Relaxed structures from a DFT study of a 5-layer stack of BN in Ab Bc Ab Ba Ac stacking; sites lettered from the bottom, anions in capitals

They can include metastable forms, forms that only their symmetry keeps from distorting, and reference structures, such as a clean host or a free molecule. Many lattices were held, and may come from another functional.

A free-standing sheet (5 B and 5 N atoms), relaxed in r2SCAN+rVV10:
10
Lattice="2.1632 -1.2489 0 2.1632 1.2489 0 0 0 27" pbc="T T F"
N 0 0 6.958
B 1.442 0 6.96
N 1.442 0 10.236
B 2.884 0 10.236
N 0 0 13.497
B 1.442 0 13.497
B 0 0 16.766
N 1.442 0 16.767
N 0 0 20.042
B 2.884 0 20.04

A free-standing sheet (5 B and 5 N atoms), relaxed in rev-vdW-DF2:
10
Lattice="2.1726 -1.2544 0 2.1726 1.2544 0 0 0 27" pbc="T T F"
N 0 0 6.965
B 1.448 0 6.967
N 1.448 0 10.237
B 2.897 0 10.237
N 0 0 13.495
B 1.448 0 13.495
B 0 0 16.766
N 1.448 0 16.766
N 0 0 20.036
B 2.897 0 20.035

A free-standing sheet (5 B and 5 N atoms), relaxed in optB86b-vdW:
10
Lattice="2.1739 -1.2551 0 2.1739 1.2551 0 0 0 27" pbc="T T F"
N 0 0 6.99
B 1.449 0 6.991
N 1.449 0 10.249
B 2.899 0 10.249
N 0 0 13.495
B 1.449 0 13.496
B 0 0 16.755
N 1.449 0 16.755
N 0 0 20.01
B 2.899 0 20.01

A free-standing sheet (5 B and 5 N atoms), relaxed in LDA:
10
Lattice="2.156 -1.2447 0 2.156 1.2447 0 0 0 27" pbc="T T F"
N 0 0 7.038
B 1.437 0 7.04
N 1.437 0 10.265
B 2.875 0 10.265
N 0 0 13.492
B 1.437 0 13.492
B 0 0 16.741
N 1.437 0 16.74
N 0 0 19.964
B 2.875 0 19.963
